Relaxed structures: amorphous B38Si32Al30 oxynitride with 50% N

A learned potential made each cell by melting and quenching, and DFT then relaxed it at 0 K.

A cell of the glass, with its volume free (Al13B16N29O28Si14), relaxed in r2SCAN+rVV10:
100
Lattice="10.3026 0 0 0 10.3026 0 0 0 10.3026" pbc="T T T"
Si 2.413 6.622 0.041
N 1.017 5.632 0.053
Si 0.441 8.96 0.07
Al 9.504 6.17 0.471
O 5.782 4.792 0.613
B 6.776 5.671 0.555
N 3.574 0.949 0.824
O 1.838 3.274 0.75
N 9.658 7.94 0.839
O 0.791 10.244 0.981
O 7.952 5.581 1.327
N 8.002 0.496 1.369
N 2.972 6.081 1.675
Al 1.393 4.887 1.828
Al 4.125 9.901 1.83
Al 5.74 2.221 1.859
Al 2.916 2.36 1.875
Al 4.604 4.997 1.916
O 6.635 8.374 2.045
B 8.368 1.719 2.195
O 5.581 0.424 2.425
N 4.386 3.264 2.377
O 10.12 5.767 2.373
B 5.551 7.591 2.448
N 4.222 8.17 2.365
Al 0.432 0.612 2.504
O 9.633 1.97 2.476
B 2.992 7.364 2.451
Al 10.266 7.697 2.545
Si 7.02 9.887 2.467
O 7.327 2.503 2.76
N 5.83 6.214 2.884
N 1.778 7.913 2.958
Al 8.371 5.811 3.073
O 1.956 1.423 3.155
O 1.716 3.889 3.211
N 0.024 9.449 3.624
O 8.847 7.44 3.807
B 1.4 8.89 3.914
N 7.556 9.944 4.071
Si 1.753 2.706 4.285
O 8.21 4.674 4.442
Si 5.464 5.9 4.5
Si 8.908 9.009 4.518
Al 7.181 2.91 4.736
N 3.815 5.663 4.731
O 5.821 4.211 4.854
O 6.176 1.463 5.037
O 0.336 2.447 4.97
O 2.072 9.272 5.014
B 6.55 0.165 5.107
O 6.157 7.128 5.332
O 2.943 2.807 5.357
O 1.532 5.959 5.355
Al 4.123 4.035 5.527
B 2.859 6.397 5.475
B 8.432 5.049 5.781
B 9.806 2.138 5.98
N 8.406 2.485 6.148
O 8.996 9.149 6.133
N 6.073 9.544 6.11
B 0.51 6.397 6.156
N 9.612 5.63 6.35
B 5.999 8.122 6.278
N 3.265 7.395 6.455
Si 2.079 8.593 6.507
N 7.417 5.081 6.875
N 0.657 7.653 6.863
N 10.061 1.38 7.188
N 4.698 4.737 7.273
B 6.239 4.465 7.367
O 2.068 9.947 7.397
B 8.688 1.839 7.473
Si 9.618 8.494 7.527
Al 4.265 6.57 7.741
N 5.702 7.769 7.728
Si 8.701 5.767 7.816
Al 5.612 9.718 7.877
Si 0.856 0.489 8.109
N 8.461 7.434 8.152
N 6.122 3.468 8.377
B 4.689 3.728 8.4
O 4.455 0.482 8.486
O 1.196 4.017 8.526
N 7.977 1.738 8.765
N 10.188 9.538 8.801
Si 7.007 7.864 8.905
O 1.566 1.487 9.149
B 6.8 2.488 9.101
N 3.754 2.987 9.154
N 9.309 5.084 9.209
B 0.416 4.883 9.268
O 3.545 6.318 9.278
N 6.865 9.496 9.298
Si 2.064 2.982 9.427
Si 4.399 1.452 9.75
Si 7.459 0.58 10.015
O 6.706 6.728 9.996
O 1.937 8.179 10.201
N 6.104 1.804 10.255

A cell of the glass, with its volume free (Al13B17N28O29Si13), relaxed in r2SCAN+rVV10:
100
Lattice="10.1728 0 0 0 10.1728 0 0 0 10.1728" pbc="T T T"
O 7.478 1.538 0.139
O 3.137 4.944 0.087
Al 9.287 7.678 0.14
N 4.435 0.756 0.172
B 0.425 5.104 0.173
O 6.668 5.407 0.234
Si 4.52 2.484 0.26
B 2.36 3.872 0.494
B 8.29 2.598 0.573
O 2.95 2.678 0.654
N 0.966 3.903 0.715
O 7.704 8.447 0.654
B 2.654 7.976 0.861
O 9.961 6.046 0.963
O 2.898 9.324 1.025
N 0.532 0.898 1.097
B 4.824 0.368 1.507
O 5.524 9.334 1.509
N 5.378 3.138 1.583
Al 5.851 4.878 1.614
Si 0.444 2.555 1.665
N 8.875 2.689 1.865
N 2.44 7.082 1.961
N 9.847 8.317 2.001
B 3.496 6.223 2.44
N 4.879 6.738 2.362
Al 0.671 6.832 2.371
Al 8.092 8.849 2.385
Al 0.351 9.937 2.617
N 4.607 1.076 2.725
B 5.551 2.258 2.697
O 1.384 2.618 2.967
O 3.209 5.012 3.035
B 6.137 6.574 3.075
Al 4.853 8.576 3.067
N 6.765 5.309 3.162
Al 2.843 1.674 3.309
N 8.746 0.297 3.415
Si 8.314 2.005 3.357
N 6.667 7.942 3.51
O 1.86 0.198 3.572
N 6.669 2.506 3.608
O 0.896 6.147 4.083
Si 7.289 4.05 4.155
N 8.855 3.336 4.462
N 3.712 8.833 4.548
Al 2.482 5.32 4.579
O 8.753 6.942 4.736
N 0.495 8.785 4.762
O 3.252 2.119 4.893
Si 7.381 7.709 5.037
Si 2.127 9.434 4.958
Si 0.136 7.185 5.161
Al 9.172 10.078 5.252
N 3.641 6.536 5.431
B 4.007 7.864 5.583
O 6.941 4.469 5.687
B 9.316 3.077 5.809
O 7.488 9.162 5.758
O 5.426 0.76 5.906
N 9.486 1.647 6.056
Si 4.276 1.884 6.08
O 6.605 6.787 6.11
O 2.408 4.738 6.251
O 4.948 3.284 6.437
B 6.701 5.5 6.462
B 3.277 5.753 6.579
N 2.061 9.636 6.713
N 0.345 6.927 6.805
O 4.717 8.283 6.845
Al 6.093 9.712 6.88
O 9.538 9.729 7.032
N 9.411 4.045 7.095
B 9.749 0.915 7.234
O 3.451 1.409 7.418
Al 0.656 8.622 7.532
B 2.613 0.388 7.667
Al 5.978 3.411 7.762
O 6.52 5.144 7.806
Si 9.826 5.735 7.837
N 3.692 6.236 7.879
B 4.7 7.32 7.95
O 7.426 2.313 8.029
Si 9.05 2.902 8.315
N 9.968 1.457 8.543
N 6.613 0.003 8.584
N 8.584 6.556 8.799
N 5.729 7.479 8.938
B 7.141 1.212 8.984
N 0.916 5.53 9.013
N 2.228 0.24 9.094
O 5.07 3.182 9.148
Si 2.574 6.003 9.146
Si 6.933 6.234 9.084
O 0.108 8.927 9.336
Si 0.606 0.378 9.68
O 2.613 7.537 9.742
O 8.744 3.521 9.792
Al 6.253 8.964 9.933
B 3.179 0.076 10.132

A cell of the glass, with its volume free (Al12B16N28O28Si14), relaxed in r2SCAN+rVV10:
98
Lattice="10.3403 0 0 0 10.3403 0 0 0 10.3403" pbc="T T T"
O 0.278 3.067 0.021
Si 0.931 7.347 0.231
O 8.509 8.562 0.175
N 2.506 6.488 0.295
O 7.045 6.004 0.482
Si 8.432 6.795 0.525
B 2.616 3.372 0.689
N 10.093 6.123 0.674
B 3.947 1.3 1.019
N 6.763 0.639 1.176
N 2.703 2.02 1.156
Al 0.191 4.297 1.192
N 0.464 8.636 1.314
O 4.821 8.016 1.358
Si 8.43 0.922 1.476
B 2.234 5.702 1.524
B 9.253 8.653 1.49
N 2.019 4.332 1.561
O 8.901 2.291 2.1
B 0.392 9.789 2.145
N 4.178 0.567 2.249
N 8.616 7.479 2.256
N 9.175 9.938 2.326
Si 5.815 0.26 2.615
O 1.651 6.416 2.578
B 5.292 7.973 2.638
O 1.288 0.273 2.698
Si 2.615 1.211 2.651
O 9.714 4.616 2.736
Al 10.037 6.362 2.684
N 6.147 9.03 3.145
Al 8.856 3.271 3.535
O 4.92 6.904 3.474
Al 7.923 8.788 3.462
O 6.601 1.256 3.637
O 2.584 2.092 3.996
Al 1.921 6.981 4.181
O 2.604 8.538 4.154
N 7.178 3.547 4.266
B 6.338 2.369 4.445
O 0.144 6.947 4.368
B 7.04 4.849 4.886
N 9.917 2.823 5.014
N 8.314 5.594 5.05
Si 4.795 6.565 5.076
B 2.64 1.44 5.221
O 3.071 5.982 5.181
N 8.449 8.553 5.216
Si 9.121 7.032 5.356
N 3.594 0.35 5.451
N 5.379 2.21 5.476
N 5.76 5.253 5.514
Si 3.256 9.015 5.538
B 0.899 3.059 5.576
B 4.869 0.893 5.902
Al 9.532 4.508 5.93
N 1.047 4.432 6.025
N 4.593 7.998 6.006
O 8.348 0.483 6.103
N 1.708 1.945 6.144
B 8.511 9.489 6.342
Al 9.275 1.851 6.468
Al 5.269 3.709 6.53
Si 2.506 5.088 6.545
O 2.045 8.626 6.651
O 9.847 6.703 6.808
N 5.514 0.15 6.979
O 8.472 3.473 7.005
O 3.621 4.023 6.965
B 1.491 1.713 7.572
Al 5.19 8.757 7.554
N 8.771 9.039 7.714
N 2.518 6.116 7.91
B 5.943 1.042 7.958
N 0.085 1.747 7.961
O 5.258 2.395 8.012
Si 2.195 7.818 8.046
B 7.821 3.767 8.205
O 6.752 4.611 8.157
Si 9.537 7.593 8.152
O 2.599 1.53 8.393
O 3.569 8.48 8.773
O 6.051 7.917 8.868
N 6.785 0.685 9.031
Si 3.894 2.33 8.998
O 8.501 6.62 9.006
N 0.722 7.875 8.951
Al 6.587 6.11 9.118
Al 8.165 9.843 9.233
O 8.31 3.118 9.292
Si 9.702 2.206 9.417
Si 3.205 5.429 9.356
O 4.754 5.962 9.471
N 3.239 3.757 9.748
Al 4.579 7.668 10.065
O 9.143 0.819 10.241
N 4.732 1.406 10.212
B 6.119 0.957 10.262

A cell of the glass, with its volume free (Al13B16N29O28Si14), relaxed in r2SCAN+rVV10:
100
Lattice="10.2998 0 0 0 10.2998 0 0 0 10.2998" pbc="T T T"
Si 0.397 2.138 0.025
O 8.853 6.976 0.019
O 6.56 1.324 0.319
N 1.281 3.562 0.267
O 4.789 3.858 0.401
Si 10.078 8 0.626
B 2.286 6.898 0.74
Al 6.964 6.731 0.768
Si 5.346 0.223 0.869
O 4.128 1.324 1.016
N 2.947 5.654 0.954
O 8.064 3.702 1.106
Si 9.213 0.18 1.328
O 6.816 8.352 1.333
N 0.25 1.236 1.431
N 0.995 7.102 1.376
Si 4.399 2.819 1.571
Si 1.994 4.373 1.612
Al 7.27 2.278 1.714
N 9.39 8.903 1.887
O 6.608 5.592 2.031
O 3.094 3.385 2.311
O 8.328 1.087 2.421
B 6.657 8.986 2.523
N 5.743 10.121 2.493
B 0.494 6.36 2.555
N 5.786 2.858 2.656
N 0.985 5.055 2.77
B 8.912 8.159 3.028
Si 6.074 4.568 3.115
Al 10.093 1.628 3.304
N 9.72 6.971 3.431
N 7.569 8.452 3.595
Al 5.411 1.139 3.811
O 1.443 2.273 3.883
O 9.508 3.204 3.946
N 4.73 5.111 3.982
Al 0.837 4.035 4.258
O 9.977 0.261 4.432
B 3.57 4.658 4.428
O 7.12 4.705 4.41
N 3.765 1.391 4.593
B 2.387 1.615 4.702
B 9.49 6.555 4.778
B 7.203 7.829 4.823
O 6.755 1.172 4.924
O 2.468 4.361 4.984
Al 8.587 4.053 5.162
N 1.438 8.678 5.324
N 10.064 5.334 5.483
Al 5.87 5.655 5.52
N 5.931 7.524 5.462
N 8.421 7.273 5.56
Si 0.688 10.148 5.591
N 1.722 1.147 6.023
B 1.786 7.715 6.092
Si 6.963 1.944 6.334
Al 4.105 1.346 6.423
O 5.469 2.686 6.437
O 8.219 2.942 6.394
O 4.465 5.208 6.538
B 8.178 6.385 6.764
B 5.758 7.954 6.842
N 7.176 5.464 6.945
N 1.959 6.589 6.871
O 4.99 0.011 7.069
Al 8.644 8.543 7.118
O 10.027 9.768 7.104
Si 0.424 5.68 7.16
Al 1.605 2.315 7.434
O 1.035 4.062 7.522
Si 3.584 6.253 7.464
N 6.846 8.768 7.455
B 6.287 10.099 7.451
O 3.353 2.508 7.63
N 7.188 0.92 7.667
Al 4.653 3.749 7.676
N 9.213 6.777 7.723
N 4.578 7.626 7.721
B 7.187 4.753 8.224
O 2.21 9.438 8.247
Si 0.682 10.079 8.511
O 6.163 3.941 8.575
N 3.452 5.075 8.734
N 0.819 1.404 8.837
O 0.431 5.821 9.01
B 9.218 6.104 9.114
Al 1.703 4.617 9.184
N 8.28 4.931 9.198
Al 7.807 1.247 9.28
B 1.956 8.618 9.348
Si 4.569 7.969 9.461
O 9.02 2.603 9.637
N 0.542 8.827 9.664
N 2.881 7.801 10.022
O 5.023 9.465 9.977
O 8.717 0.01 10.083
B 8.438 3.826 10.132
N 5.404 6.617 10.107
Si 4.311 5.339 10.238

A cell of the glass, with its volume free (Al13B17N28O29Si13), relaxed in r2SCAN+rVV10:
100
Lattice="10.3059 0 0 0 10.3059 0 0 0 10.3059" pbc="T T T"
Al 1.702 7.115 0.017
N 9.886 3.582 0.129
O 0.437 8.436 0.169
N 7.869 9.543 0.15
Al 1.845 9.602 0.22
O 3.259 0.697 0.387
O 5.329 8.827 0.455
Si 1.938 1.714 0.698
O 8.243 6.782 0.688
N 0.992 5.622 0.758
O 4.39 6.395 0.813
O 2.807 8.262 0.936
Si 6.414 3.264 0.968
O 6.205 4.931 0.999
N 9.301 1.095 1.13
O 2.297 3.191 1.059
N 5.251 2.105 1.375
B 4.927 5.329 1.447
Si 4.367 7.915 1.416
Si 9.386 2.783 1.62
Al 7.899 5.464 1.71
N 1.346 0.48 1.842
B 10.208 0.199 1.919
N 7.813 3.358 1.983
Al 7.915 9.669 2.136
B 0.812 5.464 2.225
O 4.43 4.581 2.41
O 9.701 5.421 2.502
O 9.632 9.477 2.524
Al 2.873 3.871 2.589
N 4.821 7.859 3.049
Al 5.172 1.242 3.083
N 7.08 0.694 3.173
N 10.219 2.768 3.179
N 1.816 5.238 3.187
N 3.909 10.213 3.228
Si 2.384 0.572 3.403
N 7.618 5.986 3.429
N 2.506 2.297 3.566
Al 7.259 2.556 3.639
B 9.013 6.083 3.61
O 7.319 8.73 3.571
B 1.2 2.621 3.924
Al 6.414 7.242 3.851
B 4.356 8.966 3.93
N 5.576 2.555 4.314
O 2.23 7.954 4.335
B 7.128 9.98 4.257
B 9.647 2.771 4.532
O 9.908 6.643 4.472
Al 2.402 6.214 4.674
N 1.409 10.244 4.702
N 8.372 2.831 5.071
B 1.759 8.869 5.202
N 0.577 2.369 5.295
O 4.046 5.749 5.321
O 4.599 9.017 5.276
B 0.452 0.714 5.394
B 5.32 5.814 5.688
B 10.178 6.002 5.676
O 6.114 6.993 5.654
N 7.074 10.048 5.651
Si 5.555 2.999 5.893
O 6.09 4.637 6.021
Al 8.06 1.183 6.123
N 1.238 5.836 6.108
O 9.709 0.446 6.171
N 9.076 5.504 6.404
Al 5.968 8.745 6.371
O 1.636 8.627 6.533
O 4.138 2.992 6.591
Al 7.84 4.172 6.637
B 0.801 2.4 6.775
N 6.846 2.402 7.045
N 1.974 1.76 7.334
O 10.081 2.85 7.592
Si 1.642 5.747 7.731
Si 3.141 2.954 7.822
B 1.971 8.513 7.854
Si 8.963 5.885 8.032
O 2.536 4.432 8.091
O 6.165 8.617 8.131
B 1.719 0.766 8.419
O 7.85 4.785 8.374
N 2.099 7.189 8.506
O 9.005 7.418 8.47
N 2.059 9.728 8.649
Si 6.877 1.9 8.669
O 0.211 5.283 8.744
N 8.49 1.366 9.105
N 5.783 0.689 9.245
Si 9.922 2.362 9.178
O 3.926 2.57 9.177
Si 6.264 9.373 9.546
N 1.024 1.435 9.58
O 6.584 3.111 9.69
Al 9.049 7.989 10.113
Si 4.621 1.505 10.205
B 0.275 4.837 10.158
B 8.544 0.544 10.298

A cell of the glass, with its volume free (Al13B15N28O28Si14), relaxed in r2SCAN+rVV10:
98
Lattice="10.1848 0 0 0 10.1848 0 0 0 10.1848" pbc="T T T"
N 4.339 2.823 0.097
O 9.572 6.96 0.412
N 4.473 9.405 0.534
O 8.969 9.678 0.59
Al 2.62 9.204 0.652
Al 7.426 0.28 0.811
B 6.36 5.989 0.831
B 4.851 3.727 1.047
N 6.12 4.488 1.032
Al 2.833 2.128 1.062
O 8.91 3.926 1.35
O 1.864 3.987 1.389
Al 9.874 8.362 1.405
O 7.256 1.905 1.463
Si 7.391 3.591 1.723
N 5.907 7.007 1.813
Si 5.318 8.681 1.807
N 1.319 8.932 1.897
Al 0.203 4.306 2.159
N 4.082 3.748 2.326
B 2.822 4.397 2.309
N 6.685 9.665 2.279
N 2.102 1.425 2.626
N 0.256 5.957 3.012
O 8.881 8.094 3.028
O 4.268 8.789 3.078
Si 1.447 10.07 3.132
Al 6.753 1.337 3.169
B 0.931 1.974 3.335
O 2.596 5.371 3.289
N 6.821 3.309 3.431
N 7.726 5.552 3.395
O 5.054 1.423 3.452
O 0.475 3.23 3.495
Si 6.252 6.515 3.483
B 1.471 6.119 3.639
Si 7.514 8.954 3.603
Si 5.092 3.851 3.743
N 0.151 0.823 3.812
Si 9.052 6.532 3.777
N 5.122 5.49 4.175
B 7.482 4.366 4.295
N 7.926 0.276 4.354
N 6.599 7.876 4.485
N 2.125 9.285 4.512
Si 3.795 9.143 4.59
B 4.61 1.532 4.727
O 1.86 6.885 4.747
B 9.319 0.816 4.771
Al 3.646 6.156 5
N 4.517 2.974 5.168
B 1.447 8.25 5.219
O 4.297 0.337 5.347
O 9.134 6.668 5.361
O 4.197 7.828 5.524
N 7.547 4.294 5.676
Si 7.539 0.483 6.079
O 6.451 1.61 6.143
N 9.137 1.183 6.152
B 3.606 3.519 6.216
O 0.614 8.392 6.211
N 3.258 4.918 6.291
Al 8.13 5.829 6.511
Al 5.877 8.015 6.53
Al 6.327 3.254 6.554
O 7.092 9.316 6.763
N 3.041 2.558 7.132
O 6.517 6.4 7.098
B 2.242 5.322 7.21
O 2.704 0.151 7.588
B 3.588 1.239 7.607
Si 9.461 1.982 7.649
B 1.753 2.943 7.648
O 2.14 6.703 7.591
N 1.282 4.33 7.655
O 9.129 3.573 7.786
Al 0.335 7.672 7.773
B 10.064 4.584 7.89
N 9.488 5.905 8.007
N 4.742 8.44 8.057
N 0.87 1.935 8.183
N 5.704 3.615 8.213
N 4.739 1.169 8.442
O 8.695 8.032 8.384
Al 5.815 5.451 8.549
Si 1.509 0.442 8.63
O 8.493 1.167 8.628
Si 3.499 7.365 8.59
O 0.393 9.446 8.603
B 5 2.595 8.965
O 4.209 5.985 9.015
Al 8.686 9.66 8.97
Si 5.138 9.741 9.112
Si 8.583 6.671 9.346
O 6.764 9.803 9.519
O 2.41 8.01 9.595
N 7.039 6.22 9.776
O 2.167 0.697 10.141
